Relaxed structures: Nb(110) on LiTaO3(11−20) (lithium niobate structure)

The metal film is strained to fit the substrate, and the learned potential PET-MAD placed it. DFT then relaxed the substrate's upper half and the film's two nearest planes, with the rest of the film rigid.

The substrate's slab alone (16 Li, 48 O and 16 Ta atoms), relaxed in r2SCAN+rVV10:
80
Lattice="-6.9979 5.4349 0 -7.9607 -5.4349 0 0 0 29.9018" pbc="T T F"
Li -6.702 -1.518 5.5
Li -6.221 3.917 5.5
O -12.945 0.146 5.868
O -5.466 0.146 5.868
O -7.687 -3.07 6.185
O -7.205 2.365 6.185
O -8.052 -0.55 6.548
O -7.571 4.885 6.548
Ta -7.146 -4.715 7.097
O -10.702 -1.953 7.128
O -3.223 -1.953 7.128
Ta -6.665 0.72 7.097
Li -11.514 -0.266 7.16
Li -4.035 -0.266 7.16
Ta -8.926 -2.094 7.436
Ta -8.445 3.341 7.436
O -8.872 -3.904 8.319
O -13.277 -0.723 8.332
O -5.798 -0.723 8.332
O -8.391 1.531 8.319
Li -4.778 -2.41 8.436
Li -4.297 3.025 8.436
O -6.229 -3.633 8.541
O -5.748 1.802 8.541
O -8.604 -1.261 9.078
O -8.123 4.174 9.078
O -10.889 0.478 9.152
O -3.409 0.478 9.152
Ta -12.814 0.293 9.916
Ta -5.335 0.293 9.916
Ta -9.149 0.529 9.919
Ta -1.669 0.529 9.919
Li -7.641 -2.754 9.97
Li -7.16 2.681 9.97
O -7.619 -4.917 10.551
O -7.137 0.518 10.551
O -9.757 -3.256 10.812
O -12.421 -1.313 10.845
O -4.956 -1.321 10.849
O -9.275 2.179 10.812
O -9.54 -0.506 11.549
O -12.115 1.377 11.453
O -4.639 1.378 11.451
O -2.062 -0.499 11.552
O -7.377 -2.277 11.85
O -6.9 3.186 11.823
Li -7.965 -5.426 12.374
Ta -5.534 -2.492 12.421
Li -11.324 -0.177 12.369
Li -3.812 -0.127 12.447
Li -7.488 0.019 12.382
Ta -5.067 2.939 12.428
Ta -9.299 -2.192 12.512
Ta -8.809 3.246 12.514
O -11.146 -2.149 13.082
O -3.661 -2.132 13.073
O -9.033 -4.01 13.323
O -13.306 -0.576 13.266
O -5.85 -0.591 13.284
O -8.571 1.419 13.318
O -5.515 2.065 14.037
O -5.868 -3.362 14.093
O -8.649 -1.274 14.086
O -8.155 4.165 14.081
O -3.499 0.199 14.789
Ta -12.936 0.097 14.95
O -10.956 0.092 14.929
Ta -5.454 0.136 14.938
Ta -9.015 0.705 14.976
Ta -1.549 0.7 14.962
Li -7.177 -2.391 15.225
Li -4.024 -2.368 15.175
Li -6.732 3.031 15.25
Li -11.181 -2.036 15.304
O -7.668 -4.748 15.645
O -7.203 0.727 15.667
O -9.536 2.174 15.841
O -9.948 -3.283 15.898
O -12.991 -1.45 15.879
O -5.533 -1.39 15.907

The substrate's slab alone (16 Li, 48 O and 16 Ta atoms), relaxed in r2SCAN+rVV10:
80
Lattice="-6.9979 5.4349 0 -7.9607 -5.4349 0 0 0 29.9018" pbc="T T F"
Li -6.702 -1.518 5.5
Li -6.221 3.917 5.5
O -12.945 0.146 5.868
O -5.466 0.146 5.868
O -7.687 -3.07 6.185
O -7.205 2.365 6.185
O -8.052 -0.55 6.548
O -7.571 4.885 6.548
Ta -7.146 -4.715 7.097
O -10.702 -1.953 7.128
O -3.223 -1.953 7.128
Ta -6.665 0.72 7.097
Li -11.514 -0.266 7.16
Li -4.035 -0.266 7.16
Ta -8.926 -2.094 7.436
Ta -8.445 3.341 7.436
O -8.872 -3.904 8.319
O -13.277 -0.723 8.332
O -5.798 -0.723 8.332
O -8.391 1.531 8.319
Li -4.778 -2.41 8.436
Li -4.297 3.025 8.436
O -6.229 -3.633 8.541
O -5.748 1.802 8.541
O -8.604 -1.261 9.078
O -8.123 4.174 9.078
O -10.889 0.478 9.152
O -3.409 0.478 9.152
Ta -12.814 0.293 9.916
Ta -5.335 0.293 9.916
Ta -9.149 0.529 9.919
Ta -1.669 0.529 9.919
Li -7.641 -2.754 9.97
Li -7.16 2.681 9.97
O -7.619 -4.917 10.551
O -7.137 0.518 10.551
O -9.757 -3.256 10.812
O -9.275 2.179 10.812
O -12.428 -1.268 10.91
O -4.948 -1.268 10.91
O -9.596 -0.504 11.518
O -2.116 -0.504 11.518
O -12.161 1.414 11.465
O -4.682 1.414 11.465
O -7.365 -2.181 11.838
O -6.883 3.254 11.838
Li -11.376 -0.172 12.311
Li -3.897 -0.172 12.311
Li -14.872 -0.034 12.387
Li -7.392 -0.034 12.387
Ta -5.574 -2.504 12.514
Ta -9.316 -2.19 12.47
Ta -5.092 2.931 12.514
Ta -8.835 3.245 12.47
O -11.126 -2.235 13.118
O -3.647 -2.235 13.118
O -8.868 -3.984 13.286
O -13.177 -0.579 13.346
O -5.698 -0.579 13.346
O -8.387 1.45 13.286
O -8.701 -1.176 13.993
O -8.219 4.259 13.993
O -6.07 -3.308 14.15
O -5.589 2.127 14.15
O -10.853 0.661 14.923
Ta -8.887 0.734 14.926
O -3.374 0.661 14.923
Ta -1.408 0.734 14.926
Ta -12.806 0.122 15.025
Ta -5.326 0.122 15.025
Li -7.639 -2.248 15.246
Li -7.158 3.187 15.246
Li -11.201 -2.6 15.277
Li -10.719 2.835 15.277
O -7.627 -5.201 15.699
O -7.146 0.234 15.699
O -9.365 -3.129 15.828
O -8.883 2.306 15.828
O -12.392 -1.341 15.952
O -4.913 -1.341 15.952

The strained film alone (40 Nb atoms), relaxed in r2SCAN+rVV10:
40
Lattice="-6.9979 5.4349 0 -7.9607 -5.4349 0 0 0 29.9018" pbc="T T F"
Nb -6.975 -3.886 18.472
Nb -11.97 -1.168 18.472
Nb -8.978 -1.168 18.472
Nb -5.987 -1.168 18.472
Nb -2.995 -1.168 18.472
Nb -10.982 1.549 18.472
Nb -7.99 1.549 18.472
Nb -4.998 1.549 18.472
Nb -2.006 1.549 18.472
Nb -7.001 4.267 18.472
Nb -10.966 -2.528 20.584
Nb -7.975 -2.528 20.584
Nb -4.983 -2.528 20.584
Nb -12.969 0.19 20.584
Nb -9.978 0.19 20.584
Nb -6.986 0.19 20.584
Nb -3.994 0.19 20.584
Nb -1.002 0.19 20.584
Nb -8.989 2.907 20.584
Nb -5.997 2.907 20.584
Nb -6.971 -3.886 22.841
Nb -11.966 -1.168 22.841
Nb -8.974 -1.168 22.841
Nb -5.982 -1.168 22.841
Nb -2.99 -1.168 22.841
Nb -10.977 1.549 22.841
Nb -7.985 1.549 22.841
Nb -4.994 1.549 22.841
Nb -2.002 1.549 22.841
Nb -6.997 4.267 22.841
Nb -10.964 -2.527 25.171
Nb -7.972 -2.527 25.171
Nb -4.981 -2.527 25.171
Nb -12.967 0.191 25.171
Nb -9.975 0.191 25.171
Nb -6.984 0.191 25.171
Nb -3.992 0.191 25.171
Nb -1 0.191 25.171
Nb -8.987 2.908 25.171
Nb -5.995 2.908 25.171
